Relaxed point defects in V3TaO10 (P4)

Each is one defect in a periodic cell, named by the atoms that it adds and removes. Nearby atoms may have rearranged, and its site needn't be the most stable one. Unless it was free, the lattice is the bulk crystal's, which may come from another functional.

One O vacancy (O59Ta6V18, net moment 2 μB), relaxed in r2SCAN:
83
Lattice="-6.5425 6.5425 -4.1042 6.5425 6.5425 -4.1042 13.085 6.5425 -16.4166" pbc="T T T"
O 9.827 16.336 -21.585
Ta 9.818 16.327 -19.787
O 13.086 13.092 -19.727
O 10.086 11.739 -19.5
O 16.621 11.738 -19.491
O 9.552 14.412 -19.479
O 11.748 16.075 -19.478
V 9.811 13.064 -18.46
V 16.353 13.074 -18.46
O 6.287 11.256 -17.605
O 8.344 12.806 -17.592
O 14.948 12.831 -17.55
O 11.217 13.298 -17.551
O 6.788 14.847 -17.613
O 9.79 9.793 -17.489
O 12.848 11.2 -17.55
V 6.542 13.066 -17.157
V 13.085 13.075 -17.157
Ta 9.799 9.779 -15.69
O 6.543 13.068 -15.569
O 9.523 7.864 -15.384
O 11.736 9.51 -15.42
O 7.877 10.068 -15.366
O 14.433 10.074 -15.397
O 3.571 11.741 -15.375
O 10.059 11.733 -15.386
V 13.081 9.762 -14.404
V 3.294 13.08 -14.389
V 9.791 13.072 -14.391
V 6.536 9.8 -14.348
O 11.277 6.766 -13.484
O 8.394 12.832 -13.459
O 4.69 13.355 -13.462
O 6.775 8.395 -13.443
O 3.274 9.812 -13.372
O 9.831 9.8 -13.381
O 6.289 11.261 -13.443
V 6.535 13.058 -13.126
Ta 3.278 9.81 -11.576
Ta 9.816 9.812 -11.585
O 6.542 6.527 -11.402
O 2.982 7.864 -11.291
O 9.55 7.867 -11.294
O 5.197 9.536 -11.274
O 11.748 9.52 -11.272
O 1.336 10.06 -11.294
O 7.892 10.098 -11.306
O 3.539 11.747 -11.29
V 0.006 9.794 -10.272
V 6.552 9.843 -10.281
V 3.279 13.086 -10.275
O 6.272 4.608 -9.383
O 8.35 6.278 -9.403
V 6.543 6.526 -9.422
O 4.737 6.786 -9.409
O 0.256 8.38 -9.363
O 6.818 8.451 -9.378
O -0.232 11.282 -9.409
O 1.793 12.833 -9.414
O 3.264 9.811 -9.279
Ta 3.273 9.819 -7.478
O -0.003 6.546 -7.439
O 6.541 6.533 -7.402
O 3.543 5.205 -7.194
O -3.535 7.871 -7.185
O 3.015 7.871 -7.187
O -1.337 9.531 -7.192
O 5.201 9.562 -7.18
O 1.332 10.073 -7.183
V 3.268 6.537 -6.173
V -0.006 9.805 -6.173
V 6.545 6.538 -5.779
O -0.233 4.739 -5.253
O 1.854 6.309 -5.255
O 4.752 6.763 -5.305
O 0.237 8.376 -5.26
O 3.268 3.275 -5.176
O -1.853 6.791 -5.25
V -0.002 6.543 -4.896
Ta 3.271 3.281 -3.377
O 1.345 3.539 -3.063
V 0.001 3.271 -2.054
O 0.235 1.764 -1.198
